Relaxed structures from a DFT study of these cases:
- Rh on Ni's site in NiSi (Pnma)
- Rh on Si's site in NiSi (Pnma)

They can include metastable forms and reference structures, such as a clean host or a free molecule. Learned potentials proposed many of the starting structures, and made any amorphous part.

A periodic cell (Ni95RhSi96), relaxed in r2SCAN:
192
Lattice="-10.2237 10.0283 0 10.2237 10.0283 0 0 -10.0283 -11.1466" pbc="T T T"
Si 0.908 -5.851 -10.681
Si -4.199 -2.507 -10.684
Si 0.909 -2.507 -10.676
Si -9.309 0.834 -10.682
Si -4.197 0.837 -10.682
Si 0.908 0.837 -10.681
Si 6.029 0.834 -10.682
Si -4.195 4.18 -10.682
Si 0.915 4.18 -10.682
Si 6.027 4.177 -10.682
Si 0.917 7.521 -10.68
Si 6.043 -2.507 -10.63
Ni -2.597 -4.177 -10.092
Ni 2.506 -4.187 -10.08
Ni -7.704 -0.835 -10.093
Ni -2.597 -0.837 -10.092
Ni 2.506 -0.827 -10.08
Ni 7.632 -0.831 -10.083
Ni -7.709 2.508 -10.093
Ni -2.595 2.508 -10.093
Ni 2.515 2.507 -10.093
Ni 7.629 2.506 -10.093
Ni -2.592 5.845 -10.083
Ni 2.519 5.85 -10.093
Ni -0.04 -7.523 -9.413
Ni -0.043 -4.179 -9.411
Ni -5.151 -0.835 -9.416
Ni -0.043 -0.836 -9.411
Ni 5.072 -0.822 -9.389
Ni -5.15 2.508 -9.413
Ni -0.04 2.509 -9.413
Ni 5.073 2.506 -9.413
Ni -5.152 5.836 -9.389
Ni -0.037 5.85 -9.412
Ni 5.073 5.849 -9.416
Ni -0.037 9.193 -9.412
Si -1.641 -5.85 -8.826
Si -1.643 -2.507 -8.821
Si 3.474 -2.507 -8.829
Si -6.755 0.838 -8.825
Si -1.641 0.836 -8.826
Si 3.466 0.843 -8.812
Si 8.583 0.838 -8.82
Si -6.758 4.171 -8.812
Si -1.64 4.176 -8.82
Si 3.469 4.177 -8.825
Si -1.639 7.521 -8.822
Si 3.47 7.521 -8.824
Si 1.64 -4.181 -7.891
Si -3.473 -0.836 -7.895
Si 1.64 -0.833 -7.891
Si -8.585 2.507 -7.896
Si -3.468 2.507 -7.898
Si 1.639 2.507 -7.896
Si 6.756 2.507 -7.898
Si -3.466 5.844 -7.885
Si 1.642 5.85 -7.896
Si 6.751 5.85 -7.895
Si -3.466 9.198 -7.885
Si 1.642 9.192 -7.896
Ni 0.039 -5.851 -7.307
Ni 0.041 -2.507 -7.308
Ni -5.072 0.84 -7.315
Ni 0.039 0.837 -7.307
Ni 5.152 0.84 -7.302
Ni -5.072 4.174 -7.302
Ni 0.039 4.179 -7.307
Ni 5.152 4.174 -7.315
Ni -5.074 7.521 -7.302
Ni 0.039 7.521 -7.306
Ni 5.149 7.521 -7.31
Ni 0.039 10.864 -7.307
Ni -2.518 -2.507 -6.626
Ni 2.597 -2.507 -6.629
Ni -2.513 0.836 -6.631
Ni 2.595 0.839 -6.621
Ni -7.629 4.175 -6.621
Ni -2.515 4.173 -6.622
Ni 2.593 4.177 -6.629
Ni 7.711 4.179 -6.631
Ni -2.518 7.521 -6.626
Ni 2.594 7.521 -6.627
Ni -2.515 10.869 -6.622
Ni 2.593 10.866 -6.629
Si -0.908 -4.178 -6.042
Si -0.908 -0.836 -6.042
Si 4.198 -0.834 -6.038
Si -6.026 2.504 -6.036
Si -0.912 2.506 -6.037
Si 4.197 2.51 -6.036
Si -6.026 5.848 -6.038
Si -0.917 5.849 -6.039
Si 4.197 5.844 -6.043
Si -0.917 9.193 -6.039
Si 4.197 9.198 -6.043
Si -0.912 12.536 -6.037
Si 0.918 -2.507 -5.112
Si -4.192 0.843 -5.123
Si 0.915 0.838 -5.11
Si -4.198 4.176 -5.109
Si 0.909 4.174 -5.113
Si 6.031 4.171 -5.123
Si -4.199 7.521 -5.108
Si 0.91 7.521 -5.111
Si 6.023 7.521 -5.106
Si -4.198 10.867 -5.109
Si 0.909 10.868 -5.113
Si 0.915 14.205 -5.11
Ni -2.585 -0.836 -4.531
Ni 2.52 -0.834 -4.519
Ni -2.593 2.507 -4.52
Ni 2.517 2.509 -4.519
Ni -7.704 5.849 -4.519
Ni -2.597 5.85 -4.519
Ni 2.504 5.836 -4.532
Ni 7.639 5.85 -4.531
Ni -2.597 9.193 -4.519
Ni 2.504 9.206 -4.532
Ni -2.593 12.536 -4.52
Ni 2.517 12.533 -4.519
Ni 5.075 5.819 -3.873
Ni 5.075 9.223 -3.873
Ni -0.031 -0.835 -3.844
Ni -5.149 2.505 -3.841
Ni -0.04 2.507 -3.84
Ni 5.074 2.51 -3.841
Ni -5.151 5.847 -3.839
Ni -0.047 5.847 -3.843
Ni -5.151 9.195 -3.839
Ni -0.047 9.195 -3.843
Ni -0.04 12.535 -3.84
Ni -0.031 15.877 -3.844
Si -1.635 0.836 -3.254
Si 3.472 0.839 -3.251
Si -6.752 4.175 -3.251
Si -1.644 4.178 -3.251
Si -6.752 7.521 -3.251
Si 3.427 7.521 -3.296
Si 8.595 7.521 -3.258
Si -1.644 10.865 -3.251
Si -1.635 14.206 -3.254
Si 3.468 4.181 -3.247
Si -1.642 7.521 -3.25
Si 3.468 10.862 -3.247
Si -3.467 2.506 -2.324
Si 1.641 2.507 -2.324
Si -3.472 5.849 -2.322
Si 1.631 5.842 -2.327
Si 6.782 5.834 -2.347
Si -8.581 9.192 -2.322
Si -3.472 9.193 -2.322
Si 1.631 9.2 -2.327
Si 6.782 9.209 -2.347
Si -3.467 12.537 -2.324
Si 1.641 12.536 -2.324
Si 1.643 15.879 -2.322
Ni 0.043 0.837 -1.733
Ni -5.073 4.173 -1.733
Ni 0.034 4.176 -1.733
Ni 5.154 4.171 -1.735
Ni -5.073 7.521 -1.733
Ni 0.038 7.521 -1.733
Rh 5.138 7.521 -1.73
Ni -5.073 10.87 -1.733
Ni 0.034 10.867 -1.733
Ni 5.154 10.872 -1.735
Ni 0.043 14.206 -1.733
Ni 0.041 17.55 -1.732
Ni -2.518 4.178 -1.053
Ni 2.588 4.176 -1.051
Ni -7.626 7.521 -1.053
Ni -2.518 7.521 -1.053
Ni 2.557 7.521 -1.053
Ni -7.629 10.865 -1.053
Ni -2.518 10.864 -1.053
Ni 2.588 10.867 -1.051
Ni 7.712 10.865 -1.052
Ni -2.512 14.206 -1.052
Ni 2.595 14.206 -1.053
Ni 7.741 7.521 -1.045
Si -0.915 2.505 -0.463
Si -6.025 5.847 -0.465
Si -0.916 5.849 -0.462
Si -6.025 9.195 -0.465
Si -0.916 9.193 -0.462
Si 9.311 9.195 -0.46
Si -6.027 12.537 -0.461
Si -0.915 12.537 -0.463
Si 4.196 12.534 -0.461
Si -0.912 15.876 -0.46
Si 4.184 5.81 -0.425
Si 4.184 9.233 -0.425

A periodic cell (Ni96RhSi95), relaxed in r2SCAN:
192
Lattice="-10.2237 10.0283 0 10.2237 10.0283 0 0 -10.0283 -11.1466" pbc="T T T"
Si 0.904 -5.856 -10.666
Si -4.19 -2.507 -10.674
Si 0.942 -2.507 -10.7
Si 6.023 -2.507 -10.724
Si -9.315 0.818 -10.676
Si -4.185 0.834 -10.677
Si 0.904 0.842 -10.666
Si 6.018 0.852 -10.677
Si -4.206 4.162 -10.677
Si 0.909 4.196 -10.676
Si 6.039 4.18 -10.677
Si 0.895 7.521 -10.72
Ni -2.584 -4.171 -10.093
Ni 2.528 -4.187 -10.108
Ni -7.711 -0.853 -10.097
Ni -2.584 -0.843 -10.093
Ni 2.528 -0.827 -10.108
Ni 7.617 -0.837 -10.1
Ni -7.718 2.485 -10.076
Ni -2.593 2.507 -10.091
Ni 2.505 2.529 -10.076
Ni 7.631 2.507 -10.091
Ni -2.606 5.851 -10.1
Ni 2.512 5.867 -10.097
Ni -0.036 -7.535 -9.408
Ni -0.032 -4.166 -9.418
Ni -5.141 -0.827 -9.418
Ni -0.032 -0.848 -9.418
Ni 5.073 -0.843 -9.437
Ni -5.156 2.488 -9.397
Ni -0.036 2.521 -9.408
Ni 5.067 2.526 -9.397
Ni 5.083 5.841 -9.418
Ni -5.15 5.857 -9.437
Ni -0.046 5.867 -9.419
Ni -0.046 9.176 -9.419
Si -1.634 -5.847 -8.832
Si -1.643 -2.507 -8.8
Si 3.475 -2.507 -8.843
Si -6.757 0.811 -8.808
Si -1.634 0.833 -8.832
Si 3.475 0.843 -8.833
Si 8.578 0.83 -8.828
Si -6.749 4.171 -8.833
Si -1.645 4.184 -8.828
Si 3.467 4.203 -8.808
Si -1.654 7.521 -8.826
Si 3.475 7.521 -8.819
Si 1.653 -4.18 -7.911
Si -3.469 -0.858 -7.874
Si 1.653 -0.834 -7.911
Si -8.574 2.483 -7.88
Si -3.474 2.5 -7.898
Si 1.649 2.531 -7.88
Si 6.75 2.515 -7.898
Si -3.477 5.849 -7.905
Si 1.639 5.867 -7.897
Si 6.755 5.872 -7.874
Si -3.477 9.193 -7.905
Si 1.639 9.175 -7.897
Ni 5.144 7.521 -7.367
Ni 0.054 -5.857 -7.322
Ni 0.067 -2.507 -7.316
Ni -5.072 0.806 -7.298
Ni 0.054 0.843 -7.322
Ni 5.149 0.838 -7.31
Ni -5.074 4.176 -7.31
Ni 0.037 4.193 -7.312
Ni 5.151 4.208 -7.298
Ni -5.072 7.521 -7.312
Ni 0.03 7.521 -7.303
Ni 0.037 10.849 -7.312
Ni -2.499 0.847 -6.651
Ni 7.725 4.167 -6.651
Ni -2.499 -2.507 -6.63
Ni 2.609 -2.507 -6.639
Ni 2.601 0.833 -6.636
Ni -7.623 4.181 -6.636
Ni -2.524 4.177 -6.632
Ni 2.613 4.215 -6.62
Ni -2.521 7.521 -6.629
Ni 2.603 7.521 -6.617
Ni 2.613 10.827 -6.62
Ni -2.524 10.866 -6.632
Si -0.901 -4.177 -6.06
Si -0.901 -0.837 -6.06
Si -6.035 2.494 -6.051
Si 4.189 2.52 -6.051
Si 4.204 -0.833 -6.041
Si -0.902 2.514 -6.046
Si -6.02 5.847 -6.041
Si -0.918 5.853 -6.033
Si -0.918 9.19 -6.033
Si -0.902 12.528 -6.046
Si 4.307 5.945 -5.928
Si 4.307 9.098 -5.928
Si 0.93 -2.507 -5.121
Si -4.179 0.832 -5.138
Si 0.908 0.825 -5.124
Si -4.201 4.16 -5.108
Si 0.914 4.173 -5.12
Si 6.044 4.183 -5.138
Si -4.196 7.521 -5.11
Si 0.932 7.521 -5.098
Si -4.201 10.883 -5.108
Si 0.914 10.87 -5.12
Si 0.908 14.218 -5.124
Rh 5.833 7.521 -4.809
Ni 2.525 -0.833 -4.524
Ni -2.53 -0.706 -4.54
Ni -2.585 2.509 -4.524
Ni 2.503 2.471 -4.531
Ni 7.694 5.72 -4.54
Ni -7.699 5.847 -4.524
Ni -2.596 5.843 -4.518
Ni 2.494 5.81 -4.518
Ni -2.596 9.2 -4.518
Ni 2.494 9.232 -4.518
Ni -2.585 12.534 -4.524
Ni 2.503 12.571 -4.531
Ni -0.024 -0.847 -3.857
Ni -0.024 15.889 -3.857
Ni -5.148 2.476 -3.844
Ni -0.041 2.502 -3.844
Ni 5.076 2.538 -3.844
Ni -5.146 5.844 -3.843
Ni -0.041 5.847 -3.839
Ni -5.146 9.198 -3.843
Ni -0.041 9.195 -3.839
Ni -0.041 12.54 -3.844
Ni 4.939 5.532 -3.696
Ni 4.939 9.51 -3.696
Si 3.592 7.521 -3.426
Si 8.482 7.521 -3.381
Si -6.744 7.521 -3.253
Si -1.638 7.521 -3.252
Si 3.478 0.834 -3.246
Si -1.623 0.853 -3.231
Si 3.374 4.08 -3.19
Si -6.745 4.18 -3.246
Si -1.633 4.177 -3.247
Si -1.633 10.865 -3.247
Si 3.374 10.963 -3.19
Si -1.623 14.189 -3.231
Si 6.737 5.825 -2.4
Si 6.737 9.217 -2.4
Si -3.457 2.511 -2.319
Si 1.618 2.477 -2.306
Si -3.469 5.848 -2.321
Si 1.66 5.859 -2.334
Si -8.593 9.172 -2.332
Si -3.469 9.194 -2.321
Si 1.66 9.184 -2.334
Si -3.457 12.532 -2.319
Si 1.618 12.565 -2.306
Si 1.631 15.899 -2.332
Ni 5.16 7.521 -1.798
Ni -0.016 17.55 -1.779
Ni 0.04 0.82 -1.724
Ni 5.134 4.095 -1.678
Ni -5.071 4.175 -1.73
Ni 0.04 4.176 -1.725
Ni -5.065 7.521 -1.73
Ni 0.056 7.521 -1.742
Ni -5.071 10.868 -1.73
Ni 0.04 10.867 -1.725
Ni 5.134 10.947 -1.678
Ni 0.04 14.223 -1.724
Ni -2.511 4.185 -1.052
Ni -7.626 7.521 -1.059
Ni -2.513 7.521 -1.056
Ni 2.616 7.521 -1.082
Ni 7.681 7.521 -1.108
Ni -2.511 10.858 -1.052
Ni 2.575 4.16 -1.03
Ni -7.636 10.834 -1.049
Ni 2.575 10.883 -1.03
Ni 7.706 10.856 -1.049
Ni -2.518 14.214 -1.049
Ni 2.588 14.237 -1.049
Si -0.917 2.5 -0.46
Si 4.201 5.841 -0.506
Si -6.017 5.853 -0.457
Si -0.904 5.856 -0.465
Si -6.017 9.19 -0.457
Si -0.904 9.187 -0.465
Si 4.201 9.201 -0.506
Si 9.288 9.174 -0.476
Si -0.917 12.542 -0.46
Si -0.935 15.896 -0.476
Si -6.044 12.499 -0.429
Si 4.18 12.572 -0.429
